Relaxed structures: Fm-3m Pt(110) on Cmcm ZrTe5(010)

5 cells of Pt(110) on 1 of ZrTe5(010), with [001] along [100]; the film is strained by +2.1% and −1.7% in the plane and −0.1% along its normal. The learned potential PET-MAD placed the film on the substrate, for up to three pairs of terminations. DFT then relaxed up to 6 Å on each side of the interface, with the rest of the substrate held and the rest of the film rigid, and the same atoms of each slab alone.

The interface (45 Pt, 20 Te and 4 Zr atoms), relaxed in r2SCAN+rVV10:
69
Lattice="4.0159 0 0 0 13.6843 0 0 0 38.4" pbc="T T F"
Te 2.003 2.036 6.87
Te 2 4.793 6.862
Te 4.014 10.272 8.267
Zr 4.009 3.423 8.559
Te 2.003 7.713 8.956
Te 2.001 12.814 8.958
Te 4.013 0.89 10.136
Te 4.011 5.956 10.132
Zr 2.009 10.264 10.498
Te 2.003 3.431 10.784
Te 0 8.884 12.187
Te 0 11.642 12.187
Te 0 2.042 14.241
Te 0 4.8 14.241
Te 1.674 10.534 15.602
Zr 2.02 3.495 15.918
Te 3.959 8.158 15.956
Te 3.848 13.017 16.321
Te 1.981 6.208 16.965
Zr 3.645 10.47 17.855
Te 4.001 4.083 18.122
Te 2.605 1.429 18.197
Te 1.59 12.386 18.957
Te 1.635 8.271 19.413
Pt 3.648 9.663 20.518
Pt 3.583 1.443 20.612
Pt 3.651 6.878 20.597
Pt 3.615 12.347 20.581
Pt 3.671 4.173 20.65
Pt 1.62 2.798 21.935
Pt 1.652 5.542 21.924
Pt 1.6 0.062 21.964
Pt 1.631 10.986 21.962
Pt 1.641 8.264 22.111
Pt 3.626 1.434 23.341
Pt 3.646 4.143 23.336
Pt 3.648 6.86 23.421
Pt 3.648 9.649 23.393
Pt 3.631 12.394 23.373
Pt 1.632 2.78 24.748
Pt 1.638 5.499 24.744
Pt 1.637 11.007 24.738
Pt 1.625 0.066 24.756
Pt 1.636 8.251 24.784
Pt 3.643 1.409 26.141
Pt 3.643 4.146 26.141
Pt 3.643 6.882 26.141
Pt 3.643 9.619 26.141
Pt 3.643 12.356 26.141
Pt 1.635 0.039 27.502
Pt 1.635 2.776 27.502
Pt 1.635 5.513 27.502
Pt 1.635 8.249 27.502
Pt 1.635 10.986 27.502
Pt 3.644 1.406 28.874
Pt 3.644 4.143 28.874
Pt 3.644 6.88 28.874
Pt 3.644 9.617 28.874
Pt 3.644 12.354 28.874
Pt 1.641 0.034 30.384
Pt 1.641 2.771 30.384
Pt 1.641 5.508 30.384
Pt 1.641 8.245 30.384
Pt 1.641 10.981 30.384
Pt 3.65 1.401 31.537
Pt 3.65 4.137 31.537
Pt 3.65 6.874 31.537
Pt 3.65 9.611 31.537
Pt 3.65 12.348 31.537

The slab of Cmcm ZrTe5(010) alone (20 Te and 4 Zr atoms), relaxed in r2SCAN+rVV10:
24
Lattice="4.0159 0 0 0 13.6843 0 0 0 25.92" pbc="T T F"
Te 2.003 2.036 6.619
Te 2 4.793 6.611
Te 4.014 10.272 8.016
Zr 4.009 3.423 8.308
Te 2.003 7.713 8.704
Te 2.001 12.814 8.707
Te 4.013 0.89 9.885
Te 4.011 5.956 9.88
Zr 2.009 10.264 10.246
Te 2.003 3.431 10.533
Te 0 8.884 11.936
Te 0 11.642 11.936
Te 0 2.042 13.99
Te 0 4.8 13.99
Te 2.011 10.269 15.405
Zr 2.008 3.423 15.68
Te 0.002 7.73 16.067
Te 0.002 12.804 16.077
Te 2.009 0.893 17.241
Te 2.009 5.958 17.233
Zr 0.003 10.265 17.629
Te 0.001 3.428 17.91
Te 2.012 8.891 19.321
Te 2.012 11.636 19.324

The strained slab of Fm-3m Pt(110) alone (45 Pt atoms), relaxed in r2SCAN+rVV10:
45
Lattice="4.0159 0 0 0 13.6843 0 0 0 24" pbc="T T F"
Pt 3.649 1.381 6.633
Pt 3.649 4.118 6.632
Pt 3.649 6.855 6.632
Pt 3.649 9.591 6.632
Pt 3.649 12.328 6.632
Pt 1.641 0.012 7.771
Pt 1.641 2.749 7.771
Pt 1.641 5.486 7.771
Pt 1.641 8.223 7.772
Pt 1.641 10.96 7.771
Pt 3.646 1.38 9.282
Pt 3.646 4.117 9.282
Pt 3.646 6.854 9.282
Pt 3.646 9.591 9.282
Pt 3.646 12.328 9.282
Pt 1.638 0.012 10.618
Pt 1.638 2.749 10.618
Pt 1.638 5.486 10.618
Pt 1.638 8.223 10.618
Pt 1.638 10.96 10.618
Pt 3.646 1.382 12.007
Pt 3.646 4.119 12.007
Pt 3.646 6.855 12.007
Pt 3.646 9.592 12.007
Pt 3.646 12.329 12.007
Pt 1.638 0.012 13.368
Pt 1.638 2.749 13.368
Pt 1.638 5.486 13.368
Pt 1.638 8.222 13.368
Pt 1.638 10.959 13.368
Pt 3.647 1.379 14.74
Pt 3.647 4.116 14.74
Pt 3.647 6.853 14.74
Pt 3.647 9.59 14.74
Pt 3.647 12.326 14.74
Pt 1.643 0.007 16.25
Pt 1.643 2.744 16.25
Pt 1.643 5.481 16.25
Pt 1.643 8.217 16.25
Pt 1.643 10.954 16.25
Pt 3.653 1.374 17.403
Pt 3.653 4.11 17.403
Pt 3.653 6.847 17.403
Pt 3.653 9.584 17.403
Pt 3.653 12.321 17.403
